Relaxed structures from a DFT study of SiCl2SiCl3 adsorbed on Ni/Si-terminated NiSi(111)

They can include metastable forms and reference structures, such as a clean host or a free molecule. Learned potentials proposed many of the starting structures, and made any amorphous part.

A slab (Cl5Ni42Si50), relaxed in rev-vdW-DF2 with the first 51 atoms held:
97
Lattice="12.2077 0 0 -3.6401 9.4845 0 0 0 27.5" pbc="T T F"
Si 10.925 0.632 6
Si 5.643 3.794 6
Si 0.36 6.955 6
Ni 10.224 2.833 6.214
Ni 4.942 5.995 6.214
Ni -0.341 9.156 6.214
Si 5.426 0.475 6.349
Si 0.144 3.637 6.349
Si 7.069 6.798 6.349
Si 1.746 1.488 6.425
Si 8.671 4.65 6.425
Si 3.389 7.811 6.425
Ni 3.874 2.291 6.56
Ni -1.409 5.453 6.56
Ni 5.516 8.614 6.56
Si 8.455 1.331 6.774
Si 3.172 4.492 6.774
Si -2.11 7.654 6.774
Ni 6.365 2.25 7.511
Ni 1.083 5.412 7.511
Ni 8.008 8.573 7.511
Ni -0.119 1.743 7.78
Ni 6.806 4.905 7.78
Ni 1.523 8.066 7.78
Si 9.998 2.662 8.517
Si 4.716 5.824 8.517
Si -0.567 8.985 8.517
Ni 2.372 1.702 8.731
Ni 9.297 4.863 8.731
Ni 4.015 8.025 8.731
Si 6.102 0.357 8.942
Si 4.499 2.505 8.866
Si 0.82 3.518 8.942
Si -0.783 5.667 8.866
Si 7.745 6.68 8.942
Si 6.142 8.828 8.866
Ni 8.229 1.16 9.077
Ni 2.947 4.321 9.077
Ni -2.336 7.483 9.077
Si 0.603 0.2 9.291
Si 7.528 3.361 9.291
Si 2.246 6.522 9.291
Ni 10.721 1.119 10.028
Ni 5.438 4.28 10.028
Ni 0.156 7.441 10.028
Ni 4.236 0.612 10.296
Ni -1.046 3.773 10.296
Ni 5.879 6.934 10.296
Si 2.147 1.531 11.033
Si 9.072 4.692 11.033
Si 3.789 7.854 11.033
Ni 1.441 3.719 11.237
Ni 8.367 6.88 11.233
Ni 6.705 0.562 11.261
Si 8.857 1.34 11.415
Si 5.168 2.389 11.449
Si 3.584 4.512 11.411
Si -1.706 7.673 11.399
Si -0.124 5.527 11.459
Ni 2.023 6.305 11.547
Si 6.812 8.693 11.487
Ni 0.384 0.005 11.584
Ni 7.308 3.167 11.581
Si -0.318 2.223 11.796
Si 6.607 5.389 11.793
Si 1.33 8.527 11.811
Ni 9.776 3.136 12.535
Ni 4.48 6.304 12.552
Ni -0.804 9.458 12.574
Ni 3.283 2.639 12.83
Ni -1.996 5.764 12.861
Ni 4.929 8.932 12.863
Si 1.273 3.431 13.642
Si 8.195 6.596 13.639
Si 6.565 0.281 13.654
Ni 5.741 2.514 13.678
Ni 0.449 5.657 13.665
Ni 7.362 8.837 13.718
Si 7.876 3.203 13.937
Si 2.568 6.363 13.896
Si 0.917 0.048 13.959
Si 9.504 1.241 14.033
Ni -0.501 1.862 13.992
Si 4.223 4.396 14.035
Ni 6.427 5.011 13.983
Si -1.099 7.556 13.965
Ni 1.101 8.211 14.104
Si 4.177 0.983 14.153
Si -1.087 4.064 14.245
Si 5.846 7.222 14.231
Si 0.762 8.438 16.263
Cl 3.563 1.053 16.492
Cl 7.414 0.792 17.093
Cl 3.82 6.947 17.317
Cl -0.552 7.309 17.428
Si 2.663 8.63 17.654
Cl 2.256 8.771 19.66

A slab (Cl5Ni42Si50), relaxed in rev-vdW-DF2 with the first 51 atoms held:
97
Lattice="12.2077 0 0 -3.6401 9.4845 0 0 0 27.5" pbc="T T F"
Si 10.925 0.632 6
Si 5.643 3.794 6
Si 0.36 6.955 6
Ni 10.224 2.833 6.214
Ni 4.942 5.995 6.214
Ni -0.341 9.156 6.214
Si 5.426 0.475 6.349
Si 0.144 3.637 6.349
Si 7.069 6.798 6.349
Si 1.746 1.488 6.425
Si 8.671 4.65 6.425
Si 3.389 7.811 6.425
Ni 3.874 2.291 6.56
Ni -1.409 5.453 6.56
Ni 5.516 8.614 6.56
Si 8.455 1.331 6.774
Si 3.172 4.492 6.774
Si -2.11 7.654 6.774
Ni 6.365 2.25 7.511
Ni 1.083 5.412 7.511
Ni 8.008 8.573 7.511
Ni -0.119 1.743 7.78
Ni 6.806 4.905 7.78
Ni 1.523 8.066 7.78
Si 9.998 2.662 8.517
Si 4.716 5.824 8.517
Si -0.567 8.985 8.517
Ni 2.372 1.702 8.731
Ni 9.297 4.863 8.731
Ni 4.015 8.025 8.731
Si 6.102 0.357 8.942
Si 4.499 2.505 8.866
Si 0.82 3.518 8.942
Si -0.783 5.667 8.866
Si 7.745 6.68 8.942
Si 6.142 8.828 8.866
Ni 8.229 1.16 9.077
Ni 2.947 4.321 9.077
Ni -2.336 7.483 9.077
Si 0.603 0.2 9.291
Si 7.528 3.361 9.291
Si 2.246 6.522 9.291
Ni 10.721 1.119 10.028
Ni 5.438 4.28 10.028
Ni 0.156 7.441 10.028
Ni 4.236 0.612 10.296
Ni -1.046 3.773 10.296
Ni 5.879 6.934 10.296
Si 2.147 1.531 11.033
Si 9.072 4.692 11.033
Si 3.789 7.854 11.033
Ni 6.721 0.554 11.23
Ni 1.439 3.72 11.228
Ni 8.35 6.887 11.255
Si 8.857 1.356 11.408
Si 3.579 4.509 11.424
Si -1.71 7.663 11.418
Si 5.168 2.365 11.487
Si -0.116 5.528 11.503
Si 6.809 8.703 11.46
Ni 0.378 0.007 11.578
Ni 7.303 3.171 11.577
Ni 2.026 6.331 11.58
Si -0.317 2.229 11.793
Si 6.604 5.38 11.766
Si 1.32 8.547 11.8
Ni 9.77 3.142 12.544
Ni -0.801 9.459 12.542
Ni 4.469 6.298 12.595
Ni 4.926 8.953 12.823
Ni 3.28 2.605 12.856
Ni -2.013 5.782 12.866
Si 6.56 0.273 13.642
Si 1.271 3.465 13.636
Ni 5.732 2.512 13.711
Ni 0.43 5.694 13.732
Si 8.161 6.61 13.659
Ni 7.364 8.853 13.68
Si 0.928 0.037 13.935
Si 7.866 3.189 13.94
Ni 6.425 5.002 13.939
Si 9.506 1.229 14.021
Ni -0.494 1.869 13.983
Si 4.216 4.376 14.01
Si 2.56 6.395 13.951
Si -1.084 7.567 14.042
Ni 1.123 8.196 13.993
Si 4.2 0.912 14.235
Si -1.092 4.074 14.25
Si 5.798 7.273 14.242
Si 5.432 7.458 16.56
Cl 4.454 9.234 17.036
Cl 8.726 6.039 17.139
Cl 4.319 5.894 17.358
Cl 8.388 9.329 17.581
Si 7.44 7.516 17.801
Cl 7.064 7.21 19.793

A slab (Cl5Ni42Si50), relaxed in rev-vdW-DF2 with the first 51 atoms held:
97
Lattice="12.2077 0 0 -3.6401 9.4845 0 0 0 27.5" pbc="T T F"
Si 10.925 0.632 6
Si 5.643 3.794 6
Si 0.36 6.955 6
Ni 10.224 2.833 6.214
Ni 4.942 5.995 6.214
Ni -0.341 9.156 6.214
Si 5.426 0.475 6.349
Si 0.144 3.637 6.349
Si 7.069 6.798 6.349
Si 1.746 1.488 6.425
Si 8.671 4.65 6.425
Si 3.389 7.811 6.425
Ni 3.874 2.291 6.56
Ni -1.409 5.453 6.56
Ni 5.516 8.614 6.56
Si 8.455 1.331 6.774
Si 3.172 4.492 6.774
Si -2.11 7.654 6.774
Ni 6.365 2.25 7.511
Ni 1.083 5.412 7.511
Ni 8.008 8.573 7.511
Ni -0.119 1.743 7.78
Ni 6.806 4.905 7.78
Ni 1.523 8.066 7.78
Si 9.998 2.662 8.517
Si 4.716 5.824 8.517
Si -0.567 8.985 8.517
Ni 2.372 1.702 8.731
Ni 9.297 4.863 8.731
Ni 4.015 8.025 8.731
Si 6.102 0.357 8.942
Si 4.499 2.505 8.866
Si 0.82 3.518 8.942
Si -0.783 5.667 8.866
Si 7.745 6.68 8.942
Si 6.142 8.828 8.866
Ni 8.229 1.16 9.077
Ni 2.947 4.321 9.077
Ni -2.336 7.483 9.077
Si 0.603 0.2 9.291
Si 7.528 3.361 9.291
Si 2.246 6.522 9.291
Ni 10.721 1.119 10.028
Ni 5.438 4.28 10.028
Ni 0.156 7.441 10.028
Ni 4.236 0.612 10.296
Ni -1.046 3.773 10.296
Ni 5.879 6.934 10.296
Si 2.147 1.531 11.033
Si 9.072 4.692 11.033
Si 3.789 7.854 11.033
Ni 6.723 0.557 11.237
Ni 1.442 3.718 11.229
Ni 8.353 6.888 11.249
Si 8.864 1.348 11.411
Si 3.576 4.512 11.401
Si -1.706 7.662 11.417
Si 5.158 2.367 11.458
Si -0.111 5.528 11.491
Si 6.81 8.71 11.455
Ni 0.381 0.005 11.586
Ni 7.306 3.147 11.552
Ni 2.026 6.328 11.583
Si -0.317 2.228 11.794
Si 6.615 5.369 11.803
Si 1.324 8.546 11.798
Ni 9.767 3.139 12.542
Ni -0.794 9.458 12.537
Ni 4.479 6.295 12.576
Ni 4.923 8.963 12.835
Ni 3.285 2.608 12.855
Ni -1.997 5.769 12.859
Si 6.553 0.269 13.645
Si 1.269 3.444 13.635
Si 8.21 6.614 13.633
Ni 5.729 2.496 13.664
Ni 0.428 5.678 13.724
Ni 7.375 8.835 13.692
Si 0.946 0.037 13.947
Si 7.855 3.188 13.901
Si 9.507 1.24 14.039
Ni -0.495 1.851 13.984
Si 4.191 4.391 13.978
Si 2.554 6.362 13.957
Si -1.066 7.564 14.041
Ni 1.138 8.184 13.992
Ni 6.4 5.047 14.086
Si 4.191 0.904 14.236
Si -1.091 4.059 14.246
Si 5.807 7.3 14.16
Si 6.382 5.397 16.248
Cl 5.214 7.335 16.51
Cl 3.336 3.67 17.235
Cl 8.169 5.87 17.222
Cl 6.284 2.17 17.706
Si 5.302 3.979 17.794
Cl 5.319 4.679 19.721

A slab (Cl5Ni42Si50), relaxed in rev-vdW-DF2 with the first 51 atoms held:
97
Lattice="12.2077 0 0 -3.6401 9.4845 0 0 0 27.5" pbc="T T F"
Si 10.925 0.632 6
Si 5.643 3.794 6
Si 0.36 6.955 6
Ni 10.224 2.833 6.214
Ni 4.942 5.995 6.214
Ni -0.341 9.156 6.214
Si 5.426 0.475 6.349
Si 0.144 3.637 6.349
Si 7.069 6.798 6.349
Si 1.746 1.488 6.425
Si 8.671 4.65 6.425
Si 3.389 7.811 6.425
Ni 3.874 2.291 6.56
Ni -1.409 5.453 6.56
Ni 5.516 8.614 6.56
Si 8.455 1.331 6.774
Si 3.172 4.492 6.774
Si -2.11 7.654 6.774
Ni 6.365 2.25 7.511
Ni 1.083 5.412 7.511
Ni 8.008 8.573 7.511
Ni -0.119 1.743 7.78
Ni 6.806 4.905 7.78
Ni 1.523 8.066 7.78
Si 9.998 2.662 8.517
Si 4.716 5.824 8.517
Si -0.567 8.985 8.517
Ni 2.372 1.702 8.731
Ni 9.297 4.863 8.731
Ni 4.015 8.025 8.731
Si 6.102 0.357 8.942
Si 4.499 2.505 8.866
Si 0.82 3.518 8.942
Si -0.783 5.667 8.866
Si 7.745 6.68 8.942
Si 6.142 8.828 8.866
Ni 8.229 1.16 9.077
Ni 2.947 4.321 9.077
Ni -2.336 7.483 9.077
Si 0.603 0.2 9.291
Si 7.528 3.361 9.291
Si 2.246 6.522 9.291
Ni 10.721 1.119 10.028
Ni 5.438 4.28 10.028
Ni 0.156 7.441 10.028
Ni 4.236 0.612 10.296
Ni -1.046 3.773 10.296
Ni 5.879 6.934 10.296
Si 2.147 1.531 11.033
Si 9.072 4.692 11.033
Si 3.789 7.854 11.033
Ni 1.439 3.716 11.235
Ni 8.366 6.882 11.229
Ni 6.706 0.562 11.258
Si 8.855 1.338 11.417
Si 3.575 4.515 11.41
Si -1.702 7.672 11.426
Si 5.166 2.381 11.46
Si -0.115 5.528 11.482
Si 6.809 8.689 11.502
Ni 0.382 0.005 11.572
Ni 7.305 3.168 11.578
Ni 2.021 6.33 11.573
Si -0.322 2.222 11.798
Si 6.611 5.39 11.792
Si 1.318 8.541 11.771
Ni 9.765 3.134 12.539
Ni 4.49 6.302 12.541
Ni -0.816 9.462 12.602
Ni 3.285 2.63 12.834
Ni -2 5.765 12.854
Ni 4.914 8.94 12.869
Si 1.275 3.429 13.646
Si 8.2 6.625 13.636
Si 6.521 0.282 13.664
Ni 5.727 2.524 13.674
Ni 0.453 5.667 13.703
Ni 7.354 8.853 13.733
Si 0.912 0.068 13.937
Si 7.856 3.195 13.937
Si 2.587 6.345 13.93
Ni 1.145 8.158 13.948
Si 9.484 1.243 14.035
Ni -0.52 1.872 13.991
Si 4.231 4.388 14.022
Ni 6.435 5.027 13.983
Si -1.065 7.532 14.013
Si 4.162 0.948 14.244
Si -1.083 4.073 14.232
Si 5.835 7.23 14.25
Si 3.806 1.035 16.569
Cl 2.095 0.036 17.211
Cl 7.38 0.777 17.177
Cl 3.643 3.006 17.216
Cl 1.906 7.5 17.578
Si 5.553 0.061 17.82
Cl 5.343 0.488 19.814

A slab (Cl5Ni42Si50), relaxed in rev-vdW-DF2 with the first 51 atoms held:
97
Lattice="12.2077 0 0 -3.6401 9.4845 0 0 0 27.5" pbc="T T F"
Si 10.925 0.632 6
Si 5.643 3.794 6
Si 0.36 6.955 6
Ni 10.224 2.833 6.214
Ni 4.942 5.995 6.214
Ni -0.341 9.156 6.214
Si 5.426 0.475 6.349
Si 0.144 3.637 6.349
Si 7.069 6.798 6.349
Si 1.746 1.488 6.425
Si 8.671 4.65 6.425
Si 3.389 7.811 6.425
Ni 3.874 2.291 6.56
Ni -1.409 5.453 6.56
Ni 5.516 8.614 6.56
Si 8.455 1.331 6.774
Si 3.172 4.492 6.774
Si -2.11 7.654 6.774
Ni 6.365 2.25 7.511
Ni 1.083 5.412 7.511
Ni 8.008 8.573 7.511
Ni -0.119 1.743 7.78
Ni 6.806 4.905 7.78
Ni 1.523 8.066 7.78
Si 9.998 2.662 8.517
Si 4.716 5.824 8.517
Si -0.567 8.985 8.517
Ni 2.372 1.702 8.731
Ni 9.297 4.863 8.731
Ni 4.015 8.025 8.731
Si 6.102 0.357 8.942
Si 4.499 2.505 8.866
Si 0.82 3.518 8.942
Si -0.783 5.667 8.866
Si 7.745 6.68 8.942
Si 6.142 8.828 8.866
Ni 8.229 1.16 9.077
Ni 2.947 4.321 9.077
Ni -2.336 7.483 9.077
Si 0.603 0.2 9.291
Si 7.528 3.361 9.291
Si 2.246 6.522 9.291
Ni 10.721 1.119 10.028
Ni 5.438 4.28 10.028
Ni 0.156 7.441 10.028
Ni 4.236 0.612 10.296
Ni -1.046 3.773 10.296
Ni 5.879 6.934 10.296
Si 2.147 1.531 11.033
Si 9.072 4.692 11.033
Si 3.789 7.854 11.033
Ni 6.722 0.559 11.238
Ni 1.44 3.717 11.232
Ni 8.36 6.884 11.242
Si 8.865 1.348 11.411
Si 3.576 4.5 11.408
Si -1.704 7.661 11.416
Si 5.155 2.368 11.461
Ni 7.3 3.151 11.547
Si -0.109 5.529 11.484
Si 6.814 8.707 11.452
Ni 0.383 0.003 11.582
Ni 2.027 6.324 11.581
Si -0.317 2.224 11.793
Si 6.613 5.375 11.82
Si 1.325 8.544 11.796
Ni -0.793 9.456 12.535
Ni 9.763 3.141 12.552
Ni 4.48 6.286 12.561
Ni 4.926 8.952 12.828
Ni 3.288 2.608 12.87
Ni -1.99 5.766 12.854
Si 6.555 0.261 13.643
Si 1.269 3.436 13.641
Si 8.228 6.61 13.634
Ni 5.723 2.486 13.667
Ni 0.432 5.673 13.72
Ni 7.381 8.836 13.684
Si 0.951 0.042 13.942
Si 7.844 3.168 13.865
Si 9.507 1.225 14.04
Ni -0.499 1.851 13.985
Si 4.199 4.4 14.005
Si 2.557 6.356 13.956
Si -1.066 7.561 14.043
Ni 1.14 8.176 13.989
Ni 6.415 5.047 14.128
Si 5.836 7.27 14.124
Si 4.19 0.892 14.241
Si -1.088 4.061 14.234
Si 6.743 4.835 16.323
Cl 4.787 7.791 16.673
Cl 8.715 4.316 16.899
Cl 5.534 3.452 17.333
Cl 8.02 8.091 17.436
Si 6.425 6.8 17.601
Cl 5.916 6.601 19.574
